Relaxed point defects in LaAl2 (P63/mmc)

Each is one defect in a periodic cell, named by the atoms that it adds and removes. Nearby atoms may have rearranged, and its site needn't be the most stable one. Unless it was free, the lattice is the bulk crystal's, which may come from another functional.

One La vacancy (Al32La15), relaxed in r2SCAN:
47
Lattice="0 0 9.4359 11.4992 0 0 -5.7496 9.9586 0" pbc="T T T"
La 5.75 3.322 0.634
La -2.877 8.298 0.634
La 2.877 8.298 0.634
Al 1.491 0.828 2.324
Al 4.284 0.846 2.335
Al 7.215 0.846 2.335
Al 10.008 0.828 2.324
Al 2.903 3.274 2.324
Al 8.596 3.274 2.324
Al 4.354 5.834 2.349
Al 7.145 5.834 2.349
Al -1.412 5.857 2.324
Al 1.412 5.857 2.324
Al 0 8.267 2.335
Al 5.75 8.25 2.349
La 0 3.32 3.772
La 5.75 3.306 4.07
La -2.863 8.305 4.07
La 2.863 8.305 4.07
Al 0 0.029 4.63
Al -2.849 4.965 4.63
Al 2.849 4.965 4.63
Al 5.75 0 4.768
La 2.875 1.66 5.33
La 8.624 1.66 5.33
La 0 6.639 5.33
La 5.75 6.639 5.377
Al 0 1.703 6.924
Al -1.4 4.128 6.924
Al 1.4 4.128 6.924
Al 5.75 1.704 7.097
Al 4.332 4.113 7.074
Al 7.168 4.113 7.074
Al -2.853 6.674 7.074
Al 2.853 6.674 7.074
Al -4.271 9.13 7.074
Al -1.476 9.107 7.097
Al 1.476 9.107 7.097
Al 4.271 9.13 7.074
La 5.75 6.639 8.74
La 2.7 1.761 8.836
La 8.799 1.761 8.836
La 0 6.437 8.836
Al 5.75 0 9.421
Al 2.905 4.997 9.431
Al 8.594 4.997 9.431
Al 5.75 9.923 9.431

One Al vacancy (Al31La16), relaxed in r2SCAN:
47
Lattice="0 0 9.4359 11.4992 0 0 -5.7496 9.9586 0" pbc="T T T"
Al 5.75 0 0
Al -2.875 4.979 0
Al 2.875 4.979 0
La 5.75 3.32 0.638
La 0 3.315 0.681
La -2.878 8.301 0.681
La 2.878 8.301 0.681
Al -1.407 5.826 2.338
Al 1.407 5.826 2.338
Al 0 8.264 2.338
Al 1.47 0.849 2.422
Al 10.029 0.849 2.422
Al 4.275 0.859 2.365
Al 7.224 0.859 2.365
Al 2.881 3.273 2.365
Al 8.618 3.273 2.365
Al 4.356 5.827 2.365
Al 7.143 5.827 2.365
Al 5.75 8.262 2.422
La 0 3.325 4.033
La -2.87 8.296 4.033
La 2.87 8.296 4.033
La 5.75 3.32 4.071
Al 0 0 4.718
Al 5.75 0 4.718
Al -2.875 4.979 4.718
Al 2.875 4.979 4.718
La 2.879 1.662 5.403
La 8.62 1.662 5.403
La 0 6.639 5.365
La 5.75 6.634 5.403
Al 0 1.697 7.013
Al -4.28 9.11 7.013
Al 4.28 9.11 7.013
Al 5.75 1.694 7.098
Al -1.394 4.132 7.071
Al 1.394 4.132 7.071
Al 4.342 4.132 7.098
Al 7.157 4.132 7.098
Al -2.868 6.686 7.071
Al 2.868 6.686 7.071
Al -1.475 9.1 7.071
Al 1.475 9.1 7.071
La 2.871 1.658 8.755
La 8.628 1.658 8.755
La 0 6.639 8.797
La 5.75 6.643 8.755
